Relaxed structures: Fm-3m PbTe(100) on P-3m1 SrMg2N2(0001)

5 cells of PbTe(100) on 9 of SrMg2N2(0001), with [001] along [1-100]; the film is strained by −0.4% and −4.1% in the plane and +0.3% along its normal. The learned potential PET-MAD placed the film on the substrate, for up to three pairs of terminations. DFT then relaxed up to 6 Å on each side of the interface, with the rest of the substrate held and the rest of the film rigid, and the same atoms of each slab alone.

The interface (54 Mg, 54 N, 35 Pb, 27 Sr and 35 Te atoms), relaxed in r2SCAN+rVV10:
205
Lattice="0 6.24 0 -16.212 -3.12 0 0 0 53.76" pbc="T T F"
Mg -14.411 -2.079 6.955
Mg -10.809 -2.079 6.955
Mg -12.61 1.041 6.955
Mg -9.007 1.041 6.955
Mg -5.405 1.041 6.955
Mg -1.802 1.041 6.955
Mg -7.206 4.161 6.955
Mg -3.603 4.161 6.955
Mg -0.001 4.161 6.955
N -12.61 -1.041 7.539
N -9.007 -1.041 7.539
N -14.411 2.079 7.539
N -10.808 2.079 7.539
N -7.206 2.079 7.539
N -3.603 2.079 7.539
N 0 2.079 7.539
N -5.404 5.199 7.539
N -1.802 5.199 7.539
Sr -16.203 -3.114 9.309
Sr -14.402 0.006 9.309
Sr -10.799 0.006 9.309
Sr -7.196 0.006 9.309
Sr -3.594 0.006 9.309
Sr -12.6 3.126 9.309
Sr -8.998 3.126 9.309
Sr -5.395 3.126 9.309
Sr -1.792 3.126 9.309
N -14.409 -2.08 11.1
N -10.806 -2.08 11.1
N -16.21 1.04 11.1
N -12.607 1.04 11.1
N -9.005 1.04 11.1
N -5.402 1.04 11.1
N -1.799 1.04 11.1
N -7.203 4.16 11.1
N -3.601 4.16 11.1
Mg -12.609 -1.04 11.649
Mg -9.007 -1.04 11.649
Mg -5.404 -1.04 11.649
Mg -14.411 2.08 11.649
Mg -10.808 2.08 11.649
Mg -7.205 2.08 11.649
Mg -3.603 2.08 11.649
Mg 0 2.08 11.649
Mg -1.801 5.2 11.649
Mg -14.411 -2.08 13.303
Mg -10.808 -2.08 13.303
Mg -12.609 1.04 13.303
Mg -9.007 1.04 13.303
Mg -5.404 1.04 13.303
Mg -1.801 1.04 13.303
Mg -7.205 4.16 13.303
Mg -3.603 4.16 13.303
Mg 0 4.16 13.303
N -12.609 -1.04 13.865
N -9.007 -1.04 13.865
N -5.404 -1.04 13.865
N -14.411 2.08 13.865
N -10.808 2.08 13.865
N -7.205 2.08 13.865
N -3.603 2.08 13.865
N 0 2.08 13.865
N -1.801 5.2 13.865
Sr -14.411 0 15.643
Sr -10.808 0 15.643
Sr -7.205 0 15.643
Sr -3.603 0 15.643
Sr 0 0 15.643
Sr -12.609 3.12 15.643
Sr -9.007 3.12 15.643
Sr -5.404 3.12 15.643
Sr -1.801 3.12 15.643
N -14.411 -2.08 17.422
N -10.808 -2.08 17.422
N -12.609 1.04 17.422
N -9.007 1.04 17.422
N -5.404 1.04 17.422
N -1.801 1.04 17.422
N -7.205 4.16 17.422
N -3.603 4.16 17.422
N 0 4.16 17.422
Mg -12.609 -1.04 17.983
Mg -9.007 -1.04 17.983
Mg -5.404 -1.04 17.983
Mg -14.411 2.08 17.983
Mg -10.808 2.08 17.983
Mg -7.205 2.08 17.983
Mg -3.603 2.08 17.983
Mg 0 2.08 17.983
Mg -1.801 5.2 17.983
Mg -14.41 -2.081 19.642
Mg -12.608 1.04 19.642
Mg -9.01 1.044 19.64
Mg -5.404 1.037 19.642
Mg -1.797 1.044 19.639
Mg -10.804 4.159 19.64
Mg -7.213 4.16 19.64
Mg -3.594 4.16 19.639
Mg -0.003 4.159 19.64
N -12.594 -1.034 20.192
N -9.01 -1.045 20.227
N -5.403 -1.031 20.193
N -14.424 2.086 20.191
N -10.796 2.075 20.211
N -7.221 2.08 20.196
N -3.586 2.079 20.195
N -0.011 2.075 20.209
N -1.797 5.195 20.226
Sr -5.4 3.124 21.913
Sr -14.415 -0.007 21.953
Sr -10.835 -0.012 21.996
Sr -7.198 -0.004 21.973
Sr -3.606 -0.004 21.973
Sr -16.182 3.107 21.99
Sr -12.599 3.113 21.957
Sr -9.006 3.145 22.013
Sr -1.797 3.144 22.016
N -5.4 1.052 23.5
N -14.4 -2.083 23.579
N -12.616 1.036 23.587
N -7.178 4.167 23.64
N -3.624 4.167 23.648
N -16.189 1.037 23.74
N -10.825 -2.083 23.753
Mg -12.651 -1.014 24.298
Mg -5.402 -0.989 24.259
N -8.965 1.057 24.276
N -1.83 1.058 24.278
Mg -14.371 2.107 24.291
Mg -16.058 -1.017 24.441
Mg -10.953 2.1 24.449
Mg -3.773 2.148 24.374
Mg -7.026 2.151 24.367
Mg -8.974 -1.186 24.479
Mg -1.822 5.054 24.479
Pb -8.79 1.16 26.691
Pb -1.976 1.16 26.691
Te -5.377 1.324 26.995
Te -15.007 -1.798 27.193
Te -11.948 1.32 27.212
Te -8.569 4.324 27.298
Te -2.162 4.322 27.303
Pb -11.683 -1.853 27.402
Pb -15.254 1.268 27.409
Pb -5.354 4.377 27.441
Pb -5.364 1.359 30.326
Pb -15.235 -1.758 30.435
Pb -11.703 1.362 30.45
Te -11.89 -1.762 30.466
Te -8.571 1.348 30.505
Te -2.159 1.349 30.505
Te -15.053 1.356 30.466
Pb -8.65 4.478 30.514
Te -5.366 4.473 30.466
Pb -2.081 4.478 30.519
Te -15.09 -1.773 33.735
Pb -11.848 -1.773 33.735
Pb -15.09 1.347 33.735
Te -11.848 1.347 33.735
Pb -8.605 1.347 33.735
Te -5.363 1.347 33.735
Pb -2.12 1.347 33.735
Te -8.605 4.467 33.735
Pb -5.363 4.467 33.735
Te -2.12 4.467 33.735
Pb -15.09 -1.773 36.997
Te -11.848 -1.773 36.997
Te -15.09 1.347 36.997
Pb -11.848 1.347 36.997
Te -8.605 1.347 36.997
Pb -5.363 1.347 36.997
Te -2.12 1.347 36.997
Pb -8.605 4.467 36.997
Te -5.363 4.467 36.997
Pb -2.12 4.467 36.997
Te -15.09 -1.773 40.26
Pb -11.848 -1.773 40.26
Pb -15.09 1.347 40.26
Te -11.848 1.347 40.26
Pb -8.605 1.347 40.26
Te -5.363 1.347 40.26
Pb -2.12 1.347 40.26
Te -8.605 4.467 40.26
Pb -5.363 4.467 40.26
Te -2.12 4.467 40.26
Te -11.846 -1.777 43.522
Te -15.089 1.343 43.522
Te -8.604 1.343 43.522
Te -2.119 1.343 43.522
Te -5.362 4.463 43.522
Pb -15.085 -1.774 43.66
Pb -11.843 1.346 43.66
Pb -5.358 1.346 43.66
Pb -8.601 4.466 43.66
Pb -2.116 4.466 43.66
Pb -11.841 -1.776 46.612
Pb -15.084 1.344 46.612
Pb -8.599 1.344 46.612
Pb -2.114 1.344 46.612
Pb -5.357 4.464 46.612
Te -15.082 -1.78 46.815
Te -11.839 1.34 46.815
Te -5.355 1.34 46.815
Te -8.597 4.46 46.815
Te -2.112 4.46 46.815

The strained slab of Fm-3m PbTe(100) alone (35 Pb and 35 Te atoms), relaxed in r2SCAN+rVV10:
70
Lattice="0 6.24 0 -16.212 -3.12 0 0 0 33.6" pbc="T T F"
Te -15.079 -1.771 6.99
Te -11.839 1.355 6.988
Te -5.353 1.351 6.987
Te -8.598 4.474 6.985
Te -2.112 4.474 6.992
Pb -11.845 -1.762 7.181
Pb -15.091 1.352 7.186
Pb -8.604 1.357 7.18
Pb -2.119 1.358 7.188
Pb -5.362 4.475 7.183
Pb -15.079 -1.775 10.139
Pb -11.835 1.347 10.139
Pb -5.35 1.348 10.137
Pb -8.593 4.468 10.138
Pb -2.109 4.47 10.14
Te -11.838 -1.775 10.27
Te -15.078 1.343 10.271
Te -8.593 1.346 10.269
Te -2.108 1.347 10.269
Te -5.349 4.466 10.27
Te -15.086 -1.768 13.534
Pb -11.843 -1.768 13.534
Pb -15.086 1.352 13.534
Te -11.843 1.352 13.534
Pb -8.601 1.352 13.534
Te -5.358 1.352 13.534
Pb -2.116 1.352 13.534
Te -8.601 4.472 13.534
Pb -5.358 4.472 13.534
Te -2.116 4.472 13.534
Pb -15.086 -1.768 16.796
Te -11.843 -1.768 16.796
Te -15.086 1.352 16.796
Pb -11.843 1.352 16.796
Te -8.601 1.352 16.796
Pb -5.358 1.352 16.796
Te -2.116 1.352 16.796
Pb -8.601 4.472 16.796
Te -5.358 4.472 16.796
Pb -2.116 4.472 16.796
Te -15.086 -1.768 20.059
Pb -11.843 -1.768 20.059
Pb -15.086 1.352 20.059
Te -11.843 1.352 20.059
Pb -8.601 1.352 20.059
Te -5.358 1.352 20.059
Pb -2.116 1.352 20.059
Te -8.601 4.472 20.059
Pb -5.358 4.472 20.059
Te -2.116 4.472 20.059
Te -11.842 -1.771 23.322
Te -15.084 1.349 23.322
Te -8.6 1.349 23.322
Te -2.115 1.349 23.322
Te -5.357 4.469 23.322
Pb -15.081 -1.769 23.459
Pb -11.839 1.351 23.459
Pb -5.354 1.351 23.459
Pb -8.596 4.471 23.459
Pb -2.111 4.471 23.459
Pb -11.837 -1.771 26.411
Pb -15.079 1.349 26.411
Pb -8.595 1.349 26.411
Pb -2.11 1.349 26.411
Pb -5.352 4.469 26.411
Te -15.077 -1.775 26.615
Te -11.835 1.345 26.615
Te -5.35 1.345 26.615
Te -8.593 4.465 26.615
Te -2.108 4.465 26.615
